Relaxed surfaces of CaS2Cd (P3m1)

Miller indices refer to the conventional cell with roughly a = 4.2 Å, c = 6.5 Å. A slab's termination, or an adsorbate's site, needn't be the most stable one. Unless it was free, the lattice is the bulk crystal's, which may come from another functional.

A (01-12) slab (6 Ca, 6 Cd and 12 S atoms), relaxed in r2SCAN with the first 12 atoms held:
24
Lattice="4.102 0 0 0 9.818 0 0 0 29.1847" pbc="T T F"
Cd 0 8.838 11.835
S 2.051 7.171 11.868
Ca 0 5.014 12.414
S 2.051 3.263 12.533
Cd 2.051 1.591 14.287
S 0 9.741 14.319
Ca 2.051 7.584 14.865
S 0 5.834 14.985
Cd 0 4.162 16.738
S 2.051 2.494 16.771
Ca 0 0.337 17.317
S 2.051 8.405 17.437
S 2.051 7.272 7.26
Ca 0 8.71 7.866
Cd 2.051 5.997 9.376
S 0 4.453 9.572
S 0 0.606 9.895
Ca 2.051 2.478 10.038
S 0 4.995 19.147
Cd 2.051 6.693 19.247
Ca 2.051 3.013 19.614
S 0 1.301 19.948
Cd 0 8.932 21.073
S 2.051 7.635 21.574

A (11-22) slab (7 Ca, 7 Cd and 14 S atoms), relaxed in r2SCAN with the first 10 atoms held:
28
Lattice="7.1048 0 0 0 7.921 0 0 0 27.4725" pbc="T T F"
S 2.368 5.125 12.165
S 1.184 1.344 12.274
Cd 4.737 6.13 12.774
Ca 3.552 2.452 12.944
S 5.921 4.063 13.92
S 4.737 0.282 14.028
Cd 1.184 5.068 14.528
Ca 0 1.39 14.699
S 2.368 3.001 15.674
S 1.184 7.141 15.783
S 1.046 3.815 8.765
S 2.493 7.376 8.874
Cd 1.988 1.774 9.44
Ca 3.382 4.865 9.52
Cd 4.687 0.208 9.937
S 4.625 2.569 10.346
S 5.924 6.115 10.444
Cd 1.12 7.077 11.121
Ca 7.041 3.64 11.292
Cd 4.691 3.91 16.458
Ca 3.52 0.439 16.592
S 5.954 1.878 17.244
S 4.644 6.052 17.625
Ca 7.066 7.201 18.148
Cd 1.008 2.872 18.311
S 2.174 0.762 19.085
S 0.818 4.962 19.555
Ca 3.05 6.262 19.712

A (01-11) slab (15 Ca, 15 Cd and 30 S atoms), relaxed in r2SCAN with the first 27 atoms held:
60
Lattice="7.921 0 0 3.1864 11.8862 0 0 0 30.7513" pbc="T T F"
S 1.92 1.609 12.678
S 2.983 5.571 12.678
S 4.045 9.533 12.678
Ca 4.09 3.15 13.125
Ca 5.152 7.112 13.125
Ca 6.214 11.075 13.125
S 5.702 0.595 13.299
S 6.764 4.557 13.299
S 7.826 8.519 13.299
Cd 7.769 2.164 13.803
Cd 8.831 6.126 13.803
Cd 9.893 10.088 13.803
S 4.045 3.163 15.824
S 5.107 7.125 15.824
S 6.169 11.087 15.824
Ca 5.152 0.742 16.271
Ca 6.214 4.704 16.271
Ca 7.277 8.666 16.271
S 7.826 2.149 16.446
S 8.888 6.111 16.446
S 9.95 10.073 16.446
Cd 1.972 3.718 16.949
Cd 3.034 7.68 16.949
Cd 4.096 11.642 16.949
S 5.107 0.754 18.97
S 6.169 4.716 18.97
S 7.231 8.679 18.97
Cd 8.956 10.354 9.006
S 7.668 0.02 9.312
S 9.772 8.037 9.282
S 8.782 4.015 9.36
Ca 2.015 1.68 9.992
Ca 3.004 5.504 10.011
Ca 4.234 9.438 10.03
S 6.786 10.909 10.1
S 5.609 6.932 10.243
S 4.59 3.061 10.252
Cd 6.744 4.559 10.569
Cd 5.88 0.998 10.769
Cd 7.744 8.13 10.761
Ca 7.298 2.301 19.44
S 1.982 3.699 19.542
Ca 9.418 10.198 19.468
S 4.114 11.627 19.534
S 3.071 7.667 19.554
Ca 8.292 6.278 19.651
Cd 2.975 1.333 19.985
Cd 4.105 5.289 20.125
Cd 5.151 9.15 20.131
S 7.342 2.247 22.25
S 8.404 6.311 22.298
S 9.494 10.182 22.264
Ca 1.554 3.947 22.426
Ca 3.774 11.725 22.376
Ca 2.725 7.661 22.459
S 3.107 1.242 22.599
Cd 5.072 2.926 22.556
Cd 7.173 10.649 22.558
S 4.042 5.14 22.665
S 5.101 9.336 22.668
